Relaxed point defects in Hf4ZrN4 (I4/m)

Each is one defect in a periodic cell, named by the atoms that it adds and removes. Nearby atoms may have rearranged, and its site needn't be the most stable one. Unless it was free, the lattice is the bulk crystal's, which may come from another functional.

O in place of one N atom (Hf32N31OZr8), relaxed in r2SCAN:
72
Lattice="-7.2067 7.2067 0 7.2067 0 8.999 14.4134 14.4134 17.998" pbc="T T T"
Hf -4.989 7.972 2.246
N -1.379 4.335 2.251
Hf 1.388 2.837 4.491
N 0.728 4.996 4.504
N -2.207 6.487 4.504
Zr 0.002 7.214 4.518
Hf -2.837 8.599 4.497
N 4.324 1.392 6.742
Zr 3.609 3.607 6.737
Hf 0.765 4.987 6.746
N 2.877 5.816 6.742
N -1.379 11.542 6.748
Hf 2.218 7.972 6.753
Hf -0.764 9.429 6.755
N 6.484 2.216 8.999
Hf 5.719 4.34 8.999
Hf 2.841 5.817 8.999
N 5.004 6.48 8.999
N 2.205 7.932 8.999
Hf 4.38 8.586 8.999
Hf 1.407 9.995 8.999
O 0.699 12.168 8.999
N 8.597 2.89 11.235
Hf 6.448 9.416 11.25
Zr 3.598 10.811 11.226
N 5.813 11.533 11.244
N 2.868 13.017 11.241
Hf 2.202 15.173 11.248
Hf 7.966 5.012 11.296
Hf 5.001 6.437 11.252
N 4.335 8.596 11.251
Hf 10.049 5.823 13.494
N 9.422 7.934 13.503
N 6.477 9.419 13.5
Hf 8.595 10.044 13.507
Hf 5.815 11.576 13.491
N 7.935 12.203 13.494
N 5 13.693 13.494
Hf 4.37 15.805 13.501
Hf 12.208 6.437 15.745
N 11.542 8.596 15.746
Hf 7.966 12.219 15.701
Hf 9.409 15.173 15.749
Hf 6.448 16.622 15.747
N 8.597 10.096 15.762
Zr 10.805 10.811 15.771
N 10.075 13.017 15.756
N 5.813 18.739 15.753
Zr 14.41 7.216 17.998
N 13.693 9.409 17.998
Hf 13.035 11.563 17.998
Hf 10.099 13.047 17.998
N 12.204 13.688 17.998
Zr 14.402 14.408 17.998
N 9.416 15.146 17.998
Hf 11.569 15.818 17.998
Hf 8.597 17.249 17.998
N 7.938 19.408 17.998
Hf 12.19 13.649 20.246
Hf 13.65 16.635 20.242
N 15.814 10.085 20.252
Hf 15.179 12.194 20.251
N 11.531 15.806 20.255
Zr 10.816 18.02 20.26
N 10.084 20.229 20.255
Hf 17.256 13.029 22.502
Zr 14.415 14.421 22.479
N 16.629 15.141 22.493
N 13.683 16.625 22.496
Hf 13.022 18.783 22.505
Hf 19.397 13.649 24.749
N 15.814 17.291 24.743

One Hf vacancy (Hf31N32Zr8), relaxed in r2SCAN:
71
Lattice="-7.2067 7.2067 0 7.2067 0 8.999 14.4134 14.4134 17.998" pbc="T T T"
N -1.375 4.313 2.237
Hf -5.006 8.011 2.197
Hf 1.383 2.827 4.539
N 0.726 4.997 4.493
N -2.206 6.482 4.496
Hf -2.841 8.596 4.498
Zr 3.61 3.591 6.74
N 4.343 1.387 6.754
Hf 0.771 4.997 6.759
N 2.879 5.815 6.753
Hf 2.2 8.011 6.802
Hf -0.723 9.427 6.809
N -1.375 11.52 6.762
N 6.388 2.174 8.999
Hf 5.896 4.346 8.999
Hf 2.869 5.745 8.999
N 5.008 6.466 8.999
Zr 0.039 7.257 8.999
N 2.262 7.845 8.999
Hf 4.359 8.557 8.999
N 0.729 12.297 8.999
Hf 8.001 4.93 11.212
Hf 4.989 6.427 11.245
N 4.308 8.604 11.232
Hf 6.416 9.427 11.248
N 5.802 11.542 11.249
N 2.872 13.015 11.24
Hf 2.21 15.184 11.247
N 8.633 2.878 11.315
Zr 3.579 10.805 11.258
Hf 10.041 5.82 13.501
Zr 7.208 7.21 13.495
N 9.412 7.931 13.509
N 6.49 9.413 13.512
Hf 8.59 10.034 13.459
Hf 5.831 11.573 13.51
N 7.933 12.204 13.505
N 5.001 13.689 13.502
Zr 7.208 14.417 13.502
Hf 4.365 15.802 13.5
N 8.633 10.084 15.682
Zr 10.786 10.805 15.739
Hf 6.416 16.633 15.749
N 5.802 18.748 15.748
Hf 12.195 6.427 15.752
N 11.515 8.604 15.765
Hf 8.001 12.136 15.785
N 10.078 13.015 15.757
Hf 9.416 15.184 15.75
Zr 14.397 7.252 17.998
N 13.676 9.442 17.998
Hf 12.999 11.575 17.998
Hf 10.007 13.03 17.998
N 12.21 13.716 17.998
N 9.39 15.128 17.998
Hf 11.54 15.797 17.998
Hf 8.591 17.253 17.998
N 7.935 19.43 17.998
N 15.796 10.091 20.237
Hf 15.184 12.204 20.238
Hf 12.19 13.643 20.243
N 11.55 15.8 20.243
Hf 13.69 16.633 20.188
N 10.086 20.229 20.244
Zr 10.817 18.005 20.257
Hf 17.247 13.027 22.495
N 16.619 15.138 22.487
N 13.697 16.62 22.485
Hf 13.038 18.78 22.486
Hf 19.397 13.643 24.752
N 15.796 17.298 24.758

One Zr vacancy (Hf32N32Zr7), relaxed in r2SCAN:
71
Lattice="-7.2067 7.2067 0 7.2067 0 8.999 14.4134 14.4134 17.998" pbc="T T T"
Hf -4.982 7.979 2.22
N -1.39 4.321 2.255
Hf 1.389 2.83 4.494
N 0.72 5.001 4.505
N -2.206 6.486 4.505
Zr 0 7.207 4.542
Hf -2.83 8.595 4.505
Zr 3.603 3.603 6.744
N -1.39 11.528 6.744
N 4.352 1.38 6.768
Hf 0.773 4.982 6.779
N 2.855 5.826 6.768
Hf 2.225 7.979 6.779
Hf -0.773 9.432 6.779
N 6.468 2.232 8.999
Hf 5.816 4.422 8.999
Hf 2.785 5.849 8.999
N 4.976 6.496 8.999
Zr 7.207 7.207 8.999
N 2.232 7.945 8.999
Hf 4.422 8.597 8.999
Hf 1.358 9.992 8.999
N 0.711 12.183 8.999
N 8.587 2.855 11.23
Hf 7.979 4.986 11.25
Hf 4.986 6.434 11.25
Hf 6.434 9.428 11.25
N 5.826 11.559 11.23
Hf 2.221 15.186 11.25
N 4.321 8.597 11.254
Zr 3.603 10.81 11.254
N 2.886 13.023 11.254
Hf 10.037 5.818 13.504
N 9.413 7.927 13.504
N 6.486 9.413 13.504
Hf 8.595 10.037 13.504
Hf 5.818 11.583 13.493
N 7.927 12.207 13.493
N 5.001 13.693 13.493
Hf 4.376 15.802 13.493
Hf 12.193 6.434 15.747
N 11.528 8.597 15.743
Zr 10.81 10.81 15.743
Hf 7.979 12.193 15.747
N 10.092 13.023 15.743
Hf 9.428 15.186 15.747
Hf 6.434 16.634 15.747
N 8.587 10.061 15.767
N 5.826 18.765 15.767
N 13.702 9.437 17.998
Hf 13.056 11.628 17.998
Hf 9.991 13.023 17.998
N 12.181 13.675 17.998
N 9.437 15.125 17.998
Hf 11.628 15.771 17.998
Hf 8.597 17.198 17.998
N 7.945 19.388 17.998
Hf 15.186 12.188 20.218
Hf 12.188 13.641 20.218
N 11.559 15.794 20.229
Hf 13.641 16.638 20.218
N 10.061 20.24 20.229
N 15.803 10.092 20.253
Zr 10.81 18.017 20.253
Hf 17.244 13.025 22.492
Zr 14.413 14.413 22.455
N 16.62 15.134 22.492
N 13.693 16.62 22.492
Hf 13.025 18.79 22.503
N 15.803 17.299 24.742
Hf 19.395 13.641 24.777

One N vacancy (Hf32N31Zr8), relaxed in r2SCAN:
71
Lattice="-7.2067 7.2067 0 7.2067 0 8.999 14.4134 14.4134 17.998" pbc="T T T"
Hf -4.994 7.972 2.243
N -1.408 4.324 2.267
Hf 1.38 2.834 4.486
N 0.727 4.991 4.491
N -2.211 6.482 4.505
Zr 0 7.21 4.503
Hf -2.832 8.588 4.496
N 4.327 1.395 6.743
Zr 3.596 3.603 6.732
Hf 0.767 4.989 6.75
N 2.884 5.815 6.74
N -1.408 11.531 6.732
Hf 2.213 7.972 6.756
Hf -0.759 9.452 6.767
N 6.463 2.179 8.999
Hf 5.786 4.361 8.999
Hf 2.835 5.798 8.999
N 4.981 6.479 8.999
N 2.214 7.908 8.999
Hf 4.383 8.581 8.999
Hf 1.396 9.984 8.999
Hf 7.981 4.998 11.245
Hf 5.016 6.422 11.24
Hf 6.443 9.415 11.248
Zr 3.583 10.82 11.174
Hf 2.2 15.171 11.239
N 8.611 2.87 11.256
N 4.328 8.599 11.254
N 5.806 11.531 11.25
N 2.883 13.024 11.254
Hf 10.038 5.824 13.485
N 9.426 7.936 13.503
N 6.472 9.421 13.498
Hf 8.587 10.041 13.512
Hf 5.824 11.587 13.496
N 7.934 12.198 13.507
N 4.996 13.688 13.493
Hf 4.374 15.795 13.502
N 11.535 8.599 15.743
N 8.611 10.076 15.741
N 10.09 13.024 15.743
Hf 6.443 16.622 15.749
N 5.806 18.738 15.747
Hf 12.222 6.422 15.757
Zr 10.79 10.82 15.823
Hf 7.981 12.205 15.752
Hf 9.407 15.171 15.758
Zr 14.41 7.228 17.998
N 13.682 9.421 17.998
Hf 13.039 11.577 17.998
Hf 10.09 13.052 17.998
N 12.209 13.72 17.998
Zr 14.412 14.413 17.998
N 9.422 15.17 17.998
Hf 11.565 15.831 17.998
Hf 8.582 17.251 17.998
N 7.931 19.418 17.998
Hf 15.18 12.196 20.247
Hf 12.183 13.65 20.242
Hf 13.654 16.659 20.23
N 15.81 10.085 20.259
N 11.533 15.809 20.254
Zr 10.802 18.016 20.265
N 10.091 20.229 20.257
Hf 17.245 13.03 22.511
Zr 14.414 14.416 22.495
N 16.633 15.143 22.493
N 13.679 16.627 22.498
Hf 13.031 18.794 22.5
N 15.81 17.292 24.736
Hf 19.39 13.65 24.753
